Relaxed point defects in Ca2NiPtP2 (Pmc21)

Each is one defect in a periodic cell, named by the atoms that it adds and removes. Nearby atoms may have rearranged, and its site needn't be the most stable one. Unless it was free, the lattice is the bulk crystal's, which may come from another functional.

One Pt vacancy (Ca16Ni8P16Pt7), relaxed in r2SCAN:
47
Lattice="0 8.0997 -6.3565 0 -8.0997 -6.3565 -8.7078 0 6.3565" pbc="T T T"
Pt -2.132 1.301 -8.337
P -2.154 3.528 -7.896
P -2.161 -1.018 -7.564
Ca -0.003 -3.013 -6.656
Ca -4.388 -3.06 -6.645
Ca -0.014 -7.336 -6.374
Ca -4.34 0.764 -6.374
Ni -2.194 -5.353 -5.881
Ni -2.16 2.747 -5.881
Pt -2.178 -1.311 -5.156
Pt -6.531 -1.243 -5.182
Pt -2.176 6.789 -5.156
P -2.164 -3.539 -4.713
P -2.19 4.561 -4.713
P -6.531 -3.432 -4.599
P -2.206 -7.087 -4.402
P -2.148 1.013 -4.402
P -6.531 1.071 -4.42
Ca -4.344 -5.074 -3.467
Ca -8.65 3.002 -3.475
Ca -4.412 3.002 -3.475
Ca -0.01 3.025 -3.467
Ca -8.69 -0.772 -3.2
Ca -4.372 -0.772 -3.2
Ca -0.008 -0.784 -3.199
Ca -4.346 7.316 -3.199
Ni -2.177 -2.756 -2.701
Ni -2.177 5.344 -2.701
Ni -6.531 -2.75 -2.583
Ni -6.531 5.2 -2.599
Pt -6.531 -6.815 -1.956
Pt -2.222 1.301 -1.98
P -6.531 -4.586 -1.515
P -2.2 3.528 -1.539
P -6.531 3.311 -1.401
P -6.531 -1.029 -1.161
P -2.193 -1.018 -1.208
P -6.531 7.019 -1.205
Ca -4.351 -3.013 -0.3
Ca -8.673 5.04 -0.289
Ca -8.577 0.862 -0.091
Ca -4.484 0.862 -0.091
Ni -6.531 -5.318 0.481
Ni -6.531 2.858 0.68
Pt -6.531 -1.28 1.231
P -6.531 -3.499 1.668
P -6.531 1.048 2.018

One interstitial H atom (Ca16HNi8P16Pt8, charge +1), loosely relaxed in r2SCAN:
49
Lattice="0 8.0997 -6.3565 0 -8.0997 -6.3565 -8.7078 0 -6.3565" pbc="T T T"
Pt -6.523 1.316 -14.632
P -6.537 3.547 -14.243
P -6.551 -1.014 -13.891
Ca -8.706 -3.02 -13.012
Ca -4.335 -3.023 -13.014
Ca -4.337 0.749 -12.7
Ni -6.522 -5.344 -12.279
Ni -6.517 2.74 -12.23
Pt -6.532 -1.31 -11.461
Pt -2.175 -1.314 -11.472
Pt -6.527 6.809 -11.49
P -6.5 -3.55 -11.088
P -2.173 -3.549 -11.077
P -6.518 4.572 -11.088
P -6.501 -7.079 -10.675
P -6.504 1.031 -10.706
P -2.165 1.027 -10.712
Ca -4.34 -5.075 -9.819
Ca -4.331 3.043 -9.839
Ca -0.007 3.026 -9.82
Ca -4.327 -0.778 -9.528
Ca -0.004 -0.75 -9.52
Ca -4.337 7.344 -9.516
Ni -6.538 -2.751 -9.081
Ni -2.17 -2.745 -9.067
Ni -6.532 5.406 -9.093
Ni -2.178 5.356 -9.068
Pt -2.172 -6.793 -8.294
Pt -6.526 1.293 -8.322
Pt -2.171 1.307 -8.295
P -6.535 3.598 -7.956
P -2.171 -4.558 -7.895
P -2.187 3.543 -7.897
P -6.549 -1.071 -7.567
P -2.18 -1.037 -7.542
P -2.195 7.063 -7.543
Ca -4.327 -3.038 -6.648
H -6.527 1.363 -6.647
Ca -0.012 5.063 -6.65
Ca -0.066 -7.386 -6.329
Ca -4.281 0.711 -6.33
Ca -0.008 0.756 -6.341
Ni -2.168 -5.366 -5.887
Ni -2.174 2.735 -5.889
Pt -2.173 -1.315 -5.115
P -2.147 -3.55 -4.72
P -2.149 1.029 -4.356
Ca -0.019 3.046 -3.485
Ca -0.021 -0.771 -3.17

One P vacancy (Ca16Ni8P15Pt8, charge -1), relaxed in r2SCAN:
47
Lattice="0 8.0997 -6.3565 0 -8.0997 -6.3565 -8.7078 0 -6.3565" pbc="T T T"
Ca -8.631 3.011 -16.168
Ca -8.7 -0.711 -15.873
Pt -6.534 1.516 -14.616
P -6.532 -0.968 -13.914
Ca -8.703 -3.032 -13.011
Ca -4.357 -3.041 -13.009
Ca -8.603 5.007 -13.05
Ca -8.673 -7.379 -12.704
Ca -8.675 0.784 -12.738
Ca -4.404 0.786 -12.726
Ni -6.534 -5.362 -12.275
Ni -6.528 2.704 -12.233
Pt -6.533 -1.328 -11.497
Pt -2.158 -1.326 -11.489
Pt -6.526 6.808 -11.411
P -6.528 -3.557 -11.054
P -2.185 -3.563 -11.091
P -6.528 4.533 -11.116
P -6.543 1.026 -10.765
P -6.54 -7.046 -10.695
P -2.18 1.02 -10.738
Ca -4.364 3.027 -9.854
Ca -4.45 -5.081 -9.792
Ca -8.706 -0.741 -9.545
Ca -4.356 -0.744 -9.543
Ca -4.359 7.38 -9.502
Ni -2.182 -2.749 -9.078
Ni -6.527 -2.645 -9.092
Ni -2.173 5.354 -9.076
Ni -6.533 5.355 -9.046
Pt -2.169 -6.8 -8.303
Pt -6.533 1.286 -8.338
Pt -2.193 1.302 -8.304
P -2.233 -4.562 -7.909
P -6.542 3.53 -7.913
P -2.125 3.538 -7.912
P -6.534 -1.068 -7.524
P -2.184 -1.041 -7.547
P -2.165 7.056 -7.546
Ca -4.453 -3.085 -6.684
Ca -4.396 0.723 -6.338
Ni -2.165 -5.374 -5.901
Ni -2.191 2.725 -5.903
Pt -2.193 -1.322 -5.13
P -2.179 -3.559 -4.733
P -2.189 1.024 -4.377
Ca 0 3.023 -3.501

One P vacancy (Ca16Ni8P15Pt8, atomic moments summing to 0.8 μB), loosely relaxed in r2SCAN:
47
Lattice="0 8.0997 -6.3565 0 -8.0997 -6.3565 -8.7078 0 -6.3565" pbc="T T T"
Ca -8.644 2.99 -16.171
Pt -6.534 1.441 -14.6
P -6.544 -0.998 -13.913
Ca -4.348 -3.054 -13.001
Ca -8.645 5.039 -13.023
Ca -8.697 -7.366 -12.702
Ca -8.702 0.76 -12.722
Ca -4.37 0.757 -12.722
Ni -6.532 -5.363 -12.253
Ni -6.527 2.696 -12.289
Pt -6.522 -1.319 -11.502
Pt -2.172 -1.328 -11.482
Pt -6.525 6.793 -11.437
P -2.19 -3.563 -11.08
P -6.538 4.521 -11.098
P -6.538 -3.551 -11.036
P -6.53 1.045 -10.762
P -6.526 -7.058 -10.696
P -2.182 1.02 -10.729
Ca -4.433 -5.094 -9.801
Ca -4.353 3.022 -9.836
Ca -4.346 -0.746 -9.53
Ca -0.016 -0.738 -9.533
Ca -4.337 7.356 -9.512
Ni -2.193 -2.757 -9.066
Ni -6.529 -2.637 -9.08
Ni -2.166 5.341 -9.066
Ni -6.543 5.346 -9.044
Pt -2.173 -6.806 -8.3
Pt -6.529 1.289 -8.333
Pt -2.187 1.295 -8.301
P -2.241 -4.572 -7.899
P -6.549 3.528 -7.896
P -2.117 3.527 -7.901
P -6.536 -1.06 -7.524
P -2.184 -1.048 -7.542
P -2.164 7.049 -7.54
Ca -4.427 -3.074 -6.67
Ca -0.014 -3.043 -6.643
Ca -4.374 0.726 -6.337
Ni -2.182 -5.373 -5.887
Ni -2.187 2.727 -5.89
Pt -2.189 -1.326 -5.128
P -2.184 -3.559 -4.721
P -2.184 1.021 -4.368
Ca -0.018 3.02 -3.49
Ca -0.009 -0.747 -3.186

One P vacancy (Ca16Ni8P15Pt8, charge +1, atomic moments summing to 1.6 μB), loosely relaxed in r2SCAN:
47
Lattice="0 8.0997 -6.3565 0 -8.0997 -6.3565 -8.7078 0 -6.3565" pbc="T T T"
Ca -8.639 2.991 -16.151
Pt -6.533 1.406 -14.614
P -6.527 -0.997 -13.925
Ca -4.349 -3.046 -13.002
Ca -8.644 5.048 -13.043
Ca -8.694 -7.353 -12.713
Ca -8.705 0.756 -12.733
Ca -4.368 0.756 -12.725
Ni -6.527 2.693 -12.315
Ni -6.534 -5.348 -12.243
Pt -6.533 -1.314 -11.522
Pt -2.17 -1.323 -11.491
Pt -6.535 6.795 -11.459
P -2.18 -3.549 -11.074
P -6.529 4.532 -11.105
P -6.541 -3.539 -11.027
P -6.545 1.05 -10.771
P -6.543 -7.055 -10.709
P -2.181 1.026 -10.736
Ca -4.438 -5.096 -9.792
Ca -4.352 3.015 -9.84
Ca -4.348 -0.743 -9.547
Ca -0.009 -0.74 -9.537
Ca -4.342 7.357 -9.533
Ni -2.196 -2.753 -9.063
Ni -6.527 -2.621 -9.08
Ni -2.166 5.345 -9.066
Ni -6.531 5.342 -9.047
Pt -2.176 -6.797 -8.308
Pt -6.534 1.288 -8.341
Pt -2.184 1.301 -8.309
P -2.223 -4.568 -7.9
P -6.534 3.523 -7.897
P -2.128 3.531 -7.9
P -6.522 -1.055 -7.528
P -2.19 -1.039 -7.549
P -2.159 7.057 -7.548
Ca -4.409 -3.055 -6.667
Ca -0.004 -3.036 -6.658
Ca -4.375 0.748 -6.347
Ni -2.184 -5.358 -5.884
Ni -2.179 2.744 -5.886
Pt -2.183 -1.319 -5.136
P -2.167 -3.546 -4.718
P -2.191 1.027 -4.374
Ca -0.008 3.022 -3.485
Ca -0.004 -0.743 -3.192

One P vacancy (Ca16Ni8P15Pt8, charge +3, atomic moments summing to 1.7 μB), loosely relaxed in r2SCAN:
47
Lattice="0 8.0997 -6.3565 0 -8.0997 -6.3565 -8.7078 0 -6.3565" pbc="T T T"
Ca -8.645 2.98 -16.149
Pt -6.533 1.347 -14.615
P -6.536 -1.016 -13.925
Ca -4.346 -3.03 -13.009
Ca -8.677 5.076 -13.021
Ca -4.339 0.744 -12.735
Ni -6.537 2.706 -12.325
Ni -6.538 -5.33 -12.203
Pt -6.527 -1.308 -11.539
Pt -2.17 -1.32 -11.493
Pt -6.536 6.794 -11.5
P -2.205 -3.541 -11.066
P -6.535 4.545 -11.094
P -6.534 -3.519 -11.001
P -6.527 1.065 -10.784
P -6.528 -7.05 -10.708
P -2.172 1.03 -10.736
Ca -4.422 -5.114 -9.794
Ca -4.351 3.007 -9.843
Ca -4.34 -0.741 -9.56
Ca -0.021 -0.757 -9.549
Ca -4.327 7.333 -9.549
Ni -2.2 -2.775 -9.054
Ni -6.523 -2.606 -9.063
Ni -2.149 5.319 -9.054
Ni -6.546 5.332 -9.043
Pt -2.176 -6.8 -8.319
Pt -6.52 1.284 -8.348
Pt -2.184 1.298 -8.32
P -2.232 -4.583 -7.889
P -6.535 3.519 -7.875
P -2.126 3.512 -7.89
P -2.196 -1.043 -7.553
P -2.151 7.054 -7.552
P -6.531 -1.041 -7.535
Ca -4.393 -3.045 -6.66
Ca -0.011 -3.033 -6.65
Ca -0.005 -7.33 -6.368
Ca -4.355 0.763 -6.352
Ca -0.018 0.753 -6.377
Ni -2.187 -5.344 -5.878
Ni -2.176 2.762 -5.879
Pt -2.182 -1.318 -5.146
P -2.173 -3.536 -4.708
P -2.184 1.029 -4.375
Ca -0.015 3.018 -3.482
Ca -0.01 -0.734 -3.209

One P vacancy (Ca16Ni8P15Pt8, charge +1), relaxed in HSE06:
47
Lattice="0 8.0997 -6.3565 0 -8.0997 -6.3565 -8.7078 0 -6.3565" pbc="T T T"
Ca -8.658 3.004 -16.169
Pt -6.531 1.323 -14.616
P -6.528 -0.988 -13.896
Ca -4.329 -3.061 -12.991
Ca -8.684 5.074 -13.011
Ca -4.333 0.734 -12.7
Ni -6.54 2.655 -12.366
Ni -6.538 -5.362 -12.266
Pt -6.531 -1.324 -11.51
Pt -2.166 -1.328 -11.475
Pt -6.535 6.786 -11.484
P -2.185 -3.567 -11.089
P -6.535 4.523 -11.09
P -6.53 -3.549 -11.03
P -6.535 1.064 -10.76
P -6.536 -7.058 -10.713
P -2.171 1.02 -10.72
Ca -4.41 -5.098 -9.822
Ca -4.328 3.034 -9.843
Ca -4.332 -0.736 -9.537
Ca -0.028 -0.736 -9.531
Ca -4.325 7.358 -9.53
Ni -2.191 -2.735 -9.092
Ni -6.531 -2.637 -9.079
Ni -6.534 5.373 -9.065
Ni -2.165 5.365 -9.092
Pt -2.183 -6.788 -8.298
Pt -6.525 1.316 -8.336
Pt -2.182 1.313 -8.298
P -2.254 -4.554 -7.911
P -2.114 3.547 -7.913
P -6.541 3.557 -7.898
P -6.529 -1.029 -7.529
P -2.19 -1.032 -7.538
P -2.171 7.066 -7.536
Ca -4.383 -3.03 -6.645
Ca -0.029 -3.046 -6.649
Ca -0.009 -7.351 -6.356
Ca -0.026 0.73 -6.351
Ca -4.352 0.749 -6.341
Ni -2.179 -5.379 -5.916
Ni -2.171 2.719 -5.918
Pt -2.18 -1.326 -5.121
P -2.168 -3.564 -4.731
P -2.182 1.02 -4.36
Ca -0.035 3.035 -3.477
Ca -0.02 -0.737 -3.172

One P vacancy (Ca16Ni8P15Pt8, charge -1), relaxed in HSE06:
47
Lattice="0 8.0997 -6.3565 0 -8.0997 -6.3565 -8.7078 0 -6.3565" pbc="T T T"
Ca -8.638 3.015 -16.184
Ca -8.69 -0.7 -15.862
Pt -6.537 1.512 -14.664
P -6.534 -0.968 -13.862
Ca -8.703 -3.035 -13.01
Ca -4.358 -3.048 -13.011
Ca -8.593 4.99 -13.035
Ca -8.683 -7.387 -12.702
Ca -8.652 0.792 -12.726
Ca -4.424 0.797 -12.719
Ni -6.533 -5.371 -12.319
Ni -6.528 2.721 -12.157
Pt -6.532 -1.349 -11.472
Pt -2.157 -1.328 -11.482
Pt -6.527 6.822 -11.411
P -6.524 -3.577 -11.072
P -2.171 -3.569 -11.105
P -6.528 4.56 -11.091
P -6.538 -7.03 -10.719
P -6.535 0.989 -10.738
P -2.177 1.015 -10.73
Ca -8.706 3.021 -9.86
Ca -4.362 3.027 -9.854
Ca -4.438 -5.08 -9.809
Ca -4.348 -0.744 -9.529
Ca -4.371 7.395 -9.486
Ni -6.534 -2.693 -9.095
Ni -2.177 -2.732 -9.105
Ni -6.535 5.383 -9.051
Ni -2.177 5.37 -9.103
Pt -2.181 -6.79 -8.295
Pt -6.535 1.291 -8.32
Pt -2.178 1.311 -8.297
P -2.227 -4.549 -7.923
P -6.543 3.539 -7.942
P -2.133 3.55 -7.923
P -6.539 -1.069 -7.519
P -2.182 -1.034 -7.538
P -2.173 7.064 -7.538
Ca -4.465 -3.1 -6.68
Ca -4.39 0.708 -6.342
Ni -2.176 -5.387 -5.929
Ni -2.187 2.713 -5.929
Pt -2.201 -1.327 -5.123
P -2.176 -3.567 -4.747
P -2.192 1.018 -4.369
Ca -0.008 -0.739 -3.178

One P vacancy (Ca16Ni8P15Pt8, atomic moments summing to 0.7 μB), relaxed in HSE06:
47
Lattice="0 8.0997 -6.3565 0 -8.0997 -6.3565 -8.7078 0 -6.3565" pbc="T T T"
Ca -8.634 2.998 -16.159
Pt -6.536 1.411 -14.652
P -6.534 -0.995 -13.871
Ca -4.35 -3.062 -12.998
Ca -8.671 5.056 -12.992
Ca -8.704 -7.373 -12.696
Ca -8.697 0.73 -12.707
Ca -4.379 0.735 -12.702
Ni -6.535 2.676 -12.385
Ni -6.537 -5.38 -12.315
Pt -6.531 -1.337 -11.475
Pt -2.168 -1.333 -11.465
Pt -6.532 6.811 -11.432
P -6.525 -3.582 -11.058
P -2.189 -3.574 -11.085
P -6.529 4.552 -11.094
P -6.542 -7.052 -10.722
P -6.542 0.99 -10.72
P -2.182 1.013 -10.715
Ca -4.343 3.021 -9.85
Ca -4.441 -5.103 -9.797
Ca -4.344 -0.742 -9.521
Ca -0.001 -0.713 -9.507
Ca -4.358 7.379 -9.496
Ni -6.535 -2.679 -9.089
Ni -2.186 -2.738 -9.089
Ni -6.536 5.379 -9.073
Ni -2.172 5.363 -9.088
Pt -2.185 -6.795 -8.285
Pt -6.532 1.308 -8.314
Pt -2.181 1.306 -8.287
P -2.244 -4.557 -7.91
P -6.542 3.548 -7.93
P -2.123 3.543 -7.911
P -6.535 -1.053 -7.507
P -2.186 -1.039 -7.527
P -2.175 7.059 -7.527
Ca -4.392 -3.04 -6.633
Ca -0.008 -3.049 -6.646
Ca -4.372 0.729 -6.331
Ni -2.185 -5.389 -5.915
Ni -2.175 2.71 -5.915
Pt -2.19 -1.33 -5.107
P -2.161 -3.572 -4.728
P -2.186 1.015 -4.354
Ca -0.02 3.016 -3.492
Ca -0.014 -0.739 -3.163

Si in place of one P atom (Ca16Ni8P15Pt8Si, charge -1), relaxed in r2SCAN:
48
Lattice="0 8.0997 -6.3565 0 -8.0997 -6.3565 -8.7078 0 -6.3565" pbc="T T T"
Pt -6.53 1.3 -14.664
P -6.542 3.53 -14.259
P -6.538 -1.037 -13.906
Ca -8.687 -3.042 -13.011
Ca -4.366 -3.038 -13.008
Ca -8.682 5.073 -13.012
Ca -8.692 0.74 -12.723
Ca -4.37 0.747 -12.716
Ni -6.526 -5.324 -12.265
Ni -6.525 2.733 -12.224
Pt -6.53 -1.316 -11.471
Pt -2.194 -1.313 -11.484
Pt -6.531 6.806 -11.489
P -6.529 -3.558 -11.069
P -2.145 -3.551 -11.09
P -6.524 4.556 -11.087
Si -6.513 -7.061 -10.714
P -6.518 1.028 -10.738
P -2.182 1.027 -10.733
Ca -4.34 -5.058 -9.828
Ca -8.695 3.023 -9.842
Ca -4.37 3.037 -9.843
Ca -0.02 3.028 -9.827
Ca -8.691 -0.751 -9.529
Ca -0.003 -0.769 -9.536
Ca -4.367 -0.74 -9.528
Ca -4.345 7.343 -9.534
Ni -6.527 -2.739 -9.067
Ni -2.19 -2.733 -9.081
Ni -6.524 5.373 -9.088
Ni -2.179 5.365 -9.081
Pt -2.172 -6.791 -8.304
Pt -6.526 1.315 -8.303
Pt -2.187 1.31 -8.303
P -2.173 -4.549 -7.908
P -6.539 3.565 -7.92
P -2.194 3.552 -7.905
P -2.203 -1.031 -7.554
P -2.197 7.069 -7.553
P -6.54 -1.022 -7.548
Ca -4.37 -3.035 -6.654
Ca -0.01 -7.336 -6.357
Ca -4.345 0.758 -6.351
Ni -2.197 -5.367 -5.904
Ni -2.159 2.731 -5.903
Pt -2.167 -1.313 -5.129
P -2.164 -3.551 -4.735
P -2.118 1.023 -4.376

Si in place of one P atom (Ca16Ni8P15Pt8Si, charge +1), relaxed in r2SCAN:
48
Lattice="0 8.0997 -6.3565 0 -8.0997 -6.3565 -8.7078 0 -6.3565" pbc="T T T"
Pt -6.532 1.297 -14.679
P -6.529 3.511 -14.241
P -6.528 -1.034 -13.904
Ca -8.699 -3.025 -12.998
Ca -4.358 -3.019 -13.004
Ca -8.692 5.085 -13.011
Ca -8.705 0.752 -12.722
Ca -4.36 0.751 -12.728
Ni -6.527 -5.314 -12.239
Ni -6.524 2.76 -12.203
Pt -6.525 -1.311 -11.481
Pt -2.189 -1.303 -11.492
Pt -6.529 6.815 -11.49
P -6.54 -3.54 -11.056
P -2.162 -3.531 -11.074
P -6.528 4.585 -11.068
Si -6.54 -7.064 -10.719
P -6.538 1.03 -10.742
P -2.199 1.031 -10.733
Ca -4.34 -5.054 -9.824
Ca -8.696 3.021 -9.843
Ca -4.369 3.017 -9.831
Ca -0.023 3.043 -9.821
Ca -4.357 -0.751 -9.535
Ca -0.012 -0.785 -9.541
Ca -8.697 -0.747 -9.542
Ca -4.339 7.325 -9.533
Ni -2.181 -2.747 -9.058
Ni -6.532 5.354 -9.057
Ni -2.17 5.352 -9.06
Ni -6.533 -2.754 -9.044
Pt -2.17 -6.787 -8.317
Pt -6.532 1.309 -8.313
Pt -2.179 1.309 -8.315
P -2.163 -4.56 -7.89
P -6.524 3.544 -7.895
P -2.181 3.539 -7.89
P -2.161 7.07 -7.555
P -6.527 -1.024 -7.549
P -2.164 -1.028 -7.55
Ca -4.364 -3.015 -6.661
Ca -0.02 -7.323 -6.375
Ca -4.345 0.76 -6.377
Ni -2.194 -5.347 -5.878
Ni -2.163 2.748 -5.881
Pt -2.165 -1.305 -5.131
P -2.21 -3.53 -4.717
P -2.185 1.029 -4.375

Si in place of one P atom (Ca16Ni8P15Pt8Si, atomic moments summing to 0.8 μB), relaxed in r2SCAN:
48
Lattice="0 8.0997 -6.3565 0 -8.0997 -6.3565 -8.7078 0 -6.3565" pbc="T T T"
Pt -6.528 1.298 -14.672
P -6.531 3.519 -14.252
P -6.531 -1.038 -13.907
Ca -8.691 -3.038 -13.007
Ca -4.363 -3.032 -13.006
Ca -8.686 5.075 -13.018
Ca -8.698 0.744 -12.724
Ca -4.365 0.746 -12.719
Ni -6.527 -5.322 -12.254
Ni -6.525 2.747 -12.216
Pt -6.528 -1.315 -11.478
Pt -2.186 -1.309 -11.49
Pt -6.528 6.807 -11.491
P -6.535 -3.551 -11.065
P -2.154 -3.543 -11.086
P -6.529 4.569 -11.079
Si -6.53 -7.065 -10.717
P -6.529 1.028 -10.742
P -2.19 1.029 -10.734
Ca -4.34 -5.053 -9.83
Ca -8.695 3.021 -9.844
Ca -4.37 3.025 -9.841
Ca -0.02 3.039 -9.824
Ca -0.005 -0.778 -9.539
Ca -8.693 -0.748 -9.535
Ca -4.361 -0.743 -9.535
Ca -4.343 7.333 -9.536
Ni -6.529 -2.748 -9.058
Ni -2.185 -2.74 -9.073
Ni -6.527 5.361 -9.074
Ni -2.175 5.358 -9.074
Pt -2.176 -6.79 -8.312
Pt -6.528 1.31 -8.31
Pt -2.182 1.309 -8.31
P -2.166 -4.555 -7.903
P -2.187 3.545 -7.901
P -6.528 3.552 -7.909
P -6.53 -1.025 -7.55
P -2.18 -1.03 -7.554
P -2.178 7.068 -7.556
Ca -4.366 -3.028 -6.659
Ca -0.013 -7.334 -6.373
Ca -4.346 0.756 -6.368
Ni -2.192 -5.36 -5.894
Ni -2.16 2.738 -5.895
Pt -2.164 -1.311 -5.132
P -2.189 -3.543 -4.729
P -2.155 1.025 -4.378

One interstitial H atom (Ca12HNi6P12Pt6), relaxed in r2SCAN with the lattice free:
37
Lattice="-4.3561 -0.0014 -6.3643 -8.7161 -8.1047 -12.7276 -8.7135 -0.005 6.3651" pbc="T T T"
Pt -10.87 -6.781 -14.703
Ca -17.437 -7.293 -12.753
Ca -13.031 -7.308 -12.744
Ni -10.809 -5.323 -12.252
H -8.362 -5.226 -12.2
P -15.228 -7.071 -10.774
P -19.55 -7.083 -10.742
P -10.876 -7.067 -10.746
Ca -13.034 -5.071 -9.874
Ca -8.684 -5.058 -9.902
Ni -6.53 -2.739 -9.07
Pt -15.245 -6.783 -8.361
Pt -10.87 -6.777 -8.332
P -15.166 -4.558 -7.93
P -10.851 -4.552 -7.91
P -6.531 -4.555 -7.913
Ca -13.038 -3.007 -6.694
Ca -8.688 -3.004 -6.678
Ca -17.417 -7.398 -6.372
Ni -15.457 -5.295 -5.872
Ni -10.872 -5.333 -5.897
Pt -6.507 -1.288 -5.151
P -15.114 -3.488 -4.705
P -10.869 -3.519 -4.732
P -6.536 -3.505 -4.717
Ca -13.034 -5.092 -3.496
Ca -8.69 -0.746 -3.203
Ca -4.335 -0.741 -3.185
Ni -10.865 -2.742 -2.721
Ni -6.508 -2.732 -2.705
P -10.875 -1.005 -1.223
P -6.52 -0.996 -1.208
P -2.143 -1.008 -1.206
Ca -13.029 -3.057 -0.311
Pt -10.884 -1.284 1.207
Pt -6.506 -1.291 1.2
Ca -8.685 -0.777 3.155

One interstitial N atom (Ca24NNi12P24Pt12), relaxed in r2SCAN with the lattice free:
73
Lattice="-0.0429 8.0923 6.3497 0.0403 -16.2049 0.026 13.1476 -0.0319 -0.0461" pbc="T T T"
Ca 8.697 -15.434 0.044
Ca 8.772 -7.357 -0.012
Ni 2.188 -13.511 0.472
Ni 6.569 -13.478 0.483
Ni 10.932 -13.463 0.506
Ni 2.223 -5.393 0.46
Ni 6.571 -5.381 0.464
Ni 10.957 -5.381 0.49
Pt 2.264 -9.459 1.187
Pt 6.579 -9.445 1.203
Pt 10.974 -9.411 1.189
Pt 2.174 -1.363 1.192
Pt 6.544 -1.34 1.209
Pt 10.786 -1.308 1.238
P 2.211 -11.689 1.636
P 6.598 -11.668 1.644
P 2.202 -3.589 1.643
P 6.551 -3.572 1.64
P 10.923 -3.545 1.645
P 10.979 -11.631 1.667
P 2.145 0.967 1.935
P 10.944 1.002 1.947
P 2.23 -7.116 1.959
P 6.581 -7.11 1.963
P 10.945 -7.115 2.005
P 6.523 0.994 1.974
Ca 13.124 2.942 2.795
Ca 4.348 2.983 2.846
Ca 4.377 -5.121 2.875
Ca 8.748 -5.101 2.879
Ca 13.126 -5.14 2.867
Ca 8.737 3.022 2.862
Ca 0.137 -8.918 3.085
Ca 8.738 -8.921 3.134
Ca 13.125 -0.823 3.118
Ca 4.422 -8.888 3.165
Ca 4.346 -0.803 3.15
Ca 8.706 -0.776 3.183
Ni 2.168 -2.803 3.649
Ni 2.276 -10.911 3.65
Ni 6.575 -10.893 3.659
Ni 11.109 -10.924 3.711
Ni 6.543 -2.787 3.65
Ni 10.946 -2.777 3.667
Pt 2.175 -6.849 4.392
Pt 6.546 -6.829 4.387
Pt 10.789 -6.805 4.43
Pt 2.164 1.255 4.361
Pt 6.536 1.273 4.386
Pt 10.909 1.257 4.357
N 12.184 -9.671 4.834
P 2.179 -4.619 4.817
P 6.563 -4.6 4.819
P 10.97 -4.578 4.835
P 2.168 3.481 4.791
P 6.532 3.5 4.8
P 10.896 3.457 4.824
P 2.161 -1.067 5.13
P 6.535 -1.059 5.145
P 10.93 -1.054 5.135
P 2.339 -9.177 5.153
P 6.594 -9.161 5.156
P 10.711 -9.052 5.251
Ca 4.357 -3.075 6.042
Ca 8.75 -3.061 6.044
Ca 4.349 5.036 6.031
Ca -0.01 -3.046 6.068
Ca 0.007 4.956 6.076
Ca 8.675 5.018 6.057
Ca 13.102 -7.619 6.21
Ca 4.372 -7.383 6.347
Ca 4.352 0.716 6.325
Ca -0.024 0.757 6.341

One interstitial Ag atom (AgCa24Ni12P24Pt12), relaxed in r2SCAN with the lattice free:
73
Lattice="0 8.1352 6.3718 0 -16.276 0.0072 13.0908 0 0" pbc="T T T"
Ca 4.369 -15.507 0.023
Ca 8.716 -15.507 0.023
Ca 4.377 -7.368 0.019
Ca 8.708 -7.368 0.019
Ca 13.088 -15.965 0.193
Ni 2.197 -13.51 0.521
Ni 6.543 -13.497 0.504
Ni 10.888 -13.51 0.521
Ni 2.195 -5.366 0.486
Ni 6.543 -5.361 0.498
Ni 10.89 -5.366 0.486
Pt 6.543 -1.304 1.244
Pt 2.205 -9.431 1.27
Pt 6.543 -9.442 1.257
Pt 10.88 -9.431 1.27
Pt 2.206 -1.329 1.269
Pt 10.879 -1.329 1.269
P 2.215 -11.676 1.675
P 6.543 -11.68 1.681
P 10.87 -11.676 1.675
P 2.196 -3.556 1.667
P 10.889 -3.556 1.667
P 6.543 -3.538 1.667
P 2.183 -7.098 2.006
P 6.543 -7.101 2.009
P 10.902 -7.098 2.006
P 2.196 1.021 2.02
P 6.543 1.039 2.001
P 10.889 1.021 2.02
Ca 13.088 -5.085 2.716
Ca 13.088 3.03 2.83
Ca 4.391 -5.101 2.891
Ca 8.694 -5.101 2.891
Ca 4.376 3.042 2.9
Ca 8.709 3.042 2.9
Ca 4.377 -8.874 3.22
Ca 8.708 -8.874 3.22
Ca 13.088 -8.835 3.227
Ca 4.385 -0.74 3.21
Ca 8.7 -0.74 3.21
Ca 13.088 -0.766 3.263
Ni 2.185 -10.893 3.684
Ni 6.543 -10.889 3.695
Ni 10.9 -10.893 3.684
Ni 2.198 -2.754 3.685
Ni 6.543 -2.753 3.686
Ni 10.887 -2.754 3.685
Pt 2.17 -6.823 4.44
Pt 6.543 -6.807 4.441
Pt 10.915 -6.823 4.44
Pt 2.197 1.327 4.43
Pt 6.543 1.33 4.433
Pt 10.888 1.327 4.43
P 2.181 3.559 4.838
P 10.904 3.559 4.838
P 2.281 -4.563 4.855
P 6.543 -4.57 4.859
P 10.804 -4.563 4.855
P 6.543 3.565 4.855
P 2.202 -9.175 5.192
P 6.543 -9.15 5.2
P 10.883 -9.175 5.192
P 2.193 -1 5.195
P 6.543 -1.012 5.196
P 10.892 -1 5.195
Ag 13.088 -5.344 5.551
Ca 13.088 5.037 6.048
Ca 4.393 -3.01 6.108
Ca 8.692 -3.01 6.108
Ca 4.374 5.107 6.079
Ca 8.711 5.107 6.079
Ca 13.088 -2.687 6.218
Ca 13.088 0.83 6.369
